Relaxed point defects in Ba3Y2O6 (I4/mmm)

Each is one defect in a periodic cell, named by the atoms that it adds and removes. Nearby atoms may have rearranged, and its site needn't be the most stable one. Unless it was free, the lattice is the bulk crystal's, which may come from another functional.

Co in place of one Y atom (Ba15CoO30Y9, charge +2, atomic moments summing to 3.8 μB), loosely relaxed in HSE06:
55
Lattice="8.748 -4.374 0 -4.374 -8.748 0 -2.187 -2.187 -10.7375" pbc="T T T"
Ba -2.164 -10.937 -10.677
Ba 6.548 -6.573 -10.689
Ba 2.225 -10.923 -10.648
Ba -2.208 -6.564 -10.643
Ba 2.191 -6.57 -10.643
O -4.375 -10.943 -9.176
O 0.028 -10.937 -9.1
O 4.391 -6.528 -9.076
O -2.19 -4.381 -9.053
O 2.219 -13.123 -8.957
O -2.176 -8.747 -9.036
O 2.176 -8.731 -8.984
O 2.19 -4.381 -8.898
O 4.376 -10.942 -8.805
O -0.011 -6.56 -8.768
Y 0.028 -13.106 -8.58
Y 4.371 -8.714 -8.591
Y -0.007 -4.343 -8.554
Y -4.35 -8.797 -8.534
Y -0.011 -8.768 -8.511
Ba 2.135 -10.95 -6.778
Ba 6.565 -6.552 -6.775
Ba 2.294 -6.531 -6.789
Ba -2.186 -6.438 -6.813
Ba -2.201 -10.942 -6.705
O 4.418 -8.506 -6.494
O 4.467 -4.408 -6.48
O -0.215 -4.193 -6.472
O -4.327 -9.067 -6.446
O 0.001 -9.027 -6.414
O -2.275 -6.276 -4.259
O 2.259 -11.109 -4.219
O 2.261 -6.419 -4.227
O 2.186 -2.486 -4.195
O 6.54 -6.563 -4.099
Ba -4.493 -8.852 -3.916
Ba 0.028 -8.804 -3.886
Ba 4.469 -8.626 -3.924
Ba 4.425 -4.417 -3.929
Ba -0.103 -4.301 -3.935
Y 2.236 -10.905 -2.163
Y -2.224 -6.61 -2.22
Y 2.136 -6.517 -2.168
Co 6.556 -6.549 -2.212
Y 2.219 -2.253 -2.157
O -2.234 -8.78 -2.094
O -0.344 -2.189 -1.966
O 2.238 -8.726 -1.936
O 6.552 -8.352 -1.887
O -0.038 -6.523 -1.871
O 4.728 -6.535 -1.925
O 6.572 -4.734 -1.933
O 0.029 -10.976 -1.83
O 4.387 -10.923 -1.663
O 2.175 -4.388 -1.542

Co in place of one Y atom (Ba15CoO30Y9, charge +1, atomic moments summing to 2.9 μB), relaxed in HSE06:
55
Lattice="8.748 -4.374 0 -4.374 -8.748 0 -2.187 -2.187 -10.7375" pbc="T T T"
Ba -2.174 -10.933 -10.697
Ba 2.219 -10.91 -10.698
Ba 2.212 -6.591 -10.699
Ba 6.535 -6.59 -10.73
Ba -2.217 -6.545 -10.698
O 2.203 -13.126 -9.103
O -4.372 -10.954 -9.082
O 4.381 -6.548 -9.067
O -2.192 -4.385 -9.06
O 2.182 -8.739 -8.997
O -0.008 -6.554 -8.974
O 0.017 -10.934 -8.909
O 4.366 -10.946 -8.865
O -2.199 -8.757 -8.944
O 2.202 -4.372 -8.784
Y -4.394 -8.78 -8.555
Y 4.38 -8.732 -8.583
Y -0.009 -4.371 -8.563
Y 0.04 -13.132 -8.541
Y -0.007 -8.737 -8.547
Ba 2.156 -10.98 -6.777
Ba -2.264 -10.935 -6.799
Ba 2.215 -6.629 -6.777
Ba 6.556 -6.576 -6.759
Ba -2.143 -6.503 -6.792
O -4.454 -8.974 -6.454
O 4.412 -8.568 -6.482
O 4.68 -4.439 -6.454
O -0.195 -4.291 -6.466
O 0.054 -8.638 -6.446
O -2.166 -6.409 -4.257
O -2.187 -10.994 -4.245
O 2.075 -10.907 -4.232
O 2.294 -6.549 -4.227
O 6.55 -6.604 -4.101
Ba -4.448 -8.87 -3.862
Ba 0.02 -8.783 -3.909
Ba 4.45 -8.653 -3.883
Ba 4.457 -4.455 -3.894
Ba -0.113 -4.317 -3.881
Co 6.559 -6.568 -2.263
Y 2.193 -10.936 -2.166
Y -2.203 -6.563 -2.195
Y 2.197 -6.544 -2.159
Y 2.187 -2.222 -2.173
O 6.57 -4.646 -1.991
O -0.268 -2.203 -1.974
O -2.217 -8.756 -1.908
O 4.657 -6.549 -1.928
O -2.196 -4.096 -1.905
O 4.37 -10.938 -1.804
O 2.222 -8.747 -1.774
O 0.002 -6.545 -1.811
O -0.005 -10.967 -1.723
O 2.179 -4.384 -1.683

Co in place of one Y atom (Ba15CoO30Y9, atomic moments summing to 3.9 μB), loosely relaxed in HSE06:
55
Lattice="8.748 -4.374 0 -4.374 -8.748 0 -2.187 -2.187 -10.7375" pbc="T T T"
Ba -2.189 -10.933 -10.718
Ba 2.238 -6.577 -10.734
O 2.196 -13.118 -9.15
O -2.193 -4.388 -9.087
O -4.363 -10.951 -9.001
O 2.195 -8.745 -8.985
O 0.002 -6.551 -9.026
O 4.368 -6.553 -9.033
O 4.374 -10.944 -8.885
O -2.207 -8.757 -8.901
O 0.005 -10.929 -8.837
O 2.204 -4.37 -8.738
Y -4.415 -8.773 -8.562
Y 0.002 -8.725 -8.576
Y 4.392 -8.737 -8.584
Y -0.018 -4.379 -8.577
Y 0.049 -13.13 -8.545
Ba 2.161 -10.955 -6.781
Ba -2.255 -10.924 -6.833
Ba 2.221 -6.632 -6.786
Ba -2.142 -6.535 -6.805
Ba 6.564 -6.579 -6.723
O -4.517 -8.882 -6.46
O 0.062 -8.583 -6.481
O 4.446 -8.635 -6.482
O 4.684 -4.445 -6.459
O -0.198 -4.344 -6.475
O -2.236 -10.882 -4.258
O 1.963 -10.799 -4.265
O -2.068 -6.559 -4.285
O 2.369 -6.607 -4.232
O 6.557 -6.618 -4.139
Ba -4.48 -8.895 -3.854
Ba -0.015 -8.759 -3.95
Ba 4.488 -8.625 -3.873
Ba 4.532 -4.487 -3.89
Ba -0.186 -4.307 -3.879
Y 2.176 -10.91 -2.192
Y -2.198 -6.585 -2.206
Y 2.208 -6.556 -2.161
Co 6.563 -6.571 -2.201
Y 2.177 -2.211 -2.174
O 6.562 -4.415 -2.004
O 4.362 -10.941 -1.924
O -2.186 -4.349 -1.9
O -0.275 -2.211 -1.89
O -2.247 -8.789 -1.772
O 0.029 -6.598 -1.805
O 4.672 -6.547 -1.835
O -0.033 -10.924 -1.693
O 2.251 -8.713 -1.664
O 2.183 -4.384 -1.735
Ba 4.438 -8.736 -0.011
Ba -0.048 -4.368 -0.003
Ba 8.699 -4.391 -0.02

Co in place of one Y atom (Ba15CoO30Y9, charge -1, atomic moments summing to 2.9 μB), loosely relaxed in HSE06:
55
Lattice="8.748 -4.374 0 -4.374 -8.748 0 -2.187 -2.187 -10.7375" pbc="T T T"
Ba -2.201 -10.92 -10.733
O 2.19 -13.129 -9.182
O 0.008 -6.552 -9.126
O 4.379 -10.943 -8.955
O 4.37 -6.574 -9.043
O -2.187 -4.382 -9.047
O -4.363 -10.951 -8.922
O 2.197 -8.753 -8.95
O -2.209 -8.765 -8.811
O 0.007 -10.927 -8.719
O 2.214 -4.368 -8.712
Y -4.424 -8.753 -8.564
Y 4.391 -8.754 -8.576
Y 0.004 -8.705 -8.563
Y -0.006 -4.394 -8.575
Y 0.053 -13.152 -8.544
Ba -2.209 -10.945 -6.877
Ba 2.196 -10.995 -6.765
Ba 2.194 -6.6 -6.788
Ba 6.565 -6.586 -6.753
Ba -2.151 -6.522 -6.78
O -4.642 -8.75 -6.466
O 4.467 -8.718 -6.476
O 0.048 -8.434 -6.49
O 4.67 -4.538 -6.464
O -0.143 -4.411 -6.474
O 1.888 -10.803 -4.268
O -2.157 -10.727 -4.313
O 2.321 -6.747 -4.261
O -2.004 -6.472 -4.269
O 6.57 -6.608 -4.209
Ba -0.017 -8.745 -3.998
Ba 4.494 -8.62 -3.877
Ba 4.575 -4.57 -3.865
Ba -0.197 -4.274 -3.86
Ba -4.556 -8.979 -3.83
Y 2.157 -10.908 -2.193
Y -2.196 -6.571 -2.192
Y 2.2 -6.572 -2.18
Y 2.208 -2.196 -2.218
Co 6.531 -6.63 -2.147
O 6.557 -4.392 -1.967
O 4.357 -10.933 -1.942
O 2.206 -4.385 -1.887
O -2.201 -4.335 -1.853
O -0.023 -2.203 -1.899
O 4.447 -6.56 -1.842
O -2.185 -8.751 -1.728
O 0.007 -6.561 -1.711
O -0.008 -10.926 -1.591
O 2.195 -8.738 -1.617
Ba 4.429 -4.438 -0.061
Ba 8.697 -4.438 -0.066
Ba -0.04 -4.309 -0.066
Ba 4.433 -8.711 -0.033

Co in place of one Y atom (Ba15CoO30Y9, charge -2, atomic moments summing to 2.4 μB), loosely relaxed in HSE06:
55
Lattice="8.748 -4.374 0 -4.374 -8.748 0 -2.187 -2.187 -10.7375" pbc="T T T"
O -4.381 -10.942 -9.169
O 0.014 -10.926 -9.147
O -2.165 -8.726 -9.1
O 2.183 -4.408 -9.101
O 4.351 -10.965 -8.869
O 2.146 -8.707 -8.898
O 4.408 -6.522 -8.911
O -2.157 -4.406 -8.924
O 2.203 -13.114 -8.654
Y 4.368 -8.74 -8.677
Y -0.001 -13.071 -8.582
Y -4.337 -8.802 -8.567
Y -0.032 -8.774 -8.484
Y 0.032 -4.364 -8.546
O -0.017 -6.568 -8.404
Ba 6.566 -6.61 -6.919
Ba 2.226 -10.887 -6.812
Ba -2.316 -6.536 -6.818
Ba 2.297 -6.53 -6.831
Ba -2.184 -10.995 -6.668
O -4.108 -8.843 -6.48
O 4.384 -8.706 -6.533
O 4.149 -4.344 -6.495
O -0.013 -3.968 -6.49
O -0.009 -9.155 -6.401
O 6.508 -6.514 -4.361
O 2.28 -11.258 -4.315
O 2.308 -6.518 -4.292
O -2.127 -6.302 -4.309
O 2.005 -2.325 -4.21
Ba -4.607 -9.063 -3.899
Ba -0.009 -8.766 -3.856
Ba 4.603 -8.433 -3.896
Ba 4.603 -4.546 -3.917
Ba -0.265 -4.13 -3.903
Y 2.26 -10.956 -2.243
Y -2.23 -6.543 -2.231
Y 2.172 -6.505 -2.207
Y 2.187 -2.25 -2.153
O -2.18 -8.77 -1.962
O 2.182 -8.728 -1.969
O 0.045 -10.934 -1.94
O 4.376 -6.54 -1.856
O -0.038 -6.561 -1.849
Co 6.548 -6.551 -1.824
O 6.584 -4.399 -1.819
O -2.21 -4.333 -1.847
O -0.031 -2.208 -1.836
O 4.385 -10.927 -1.59
O 2.186 -4.381 -1.482
Ba 4.44 -8.637 -0.067
Ba 4.517 -4.457 -0.085
Ba 8.687 -4.474 -0.077
Ba -0.128 -4.329 -0.064
Ba 0.012 -8.739 -0.025
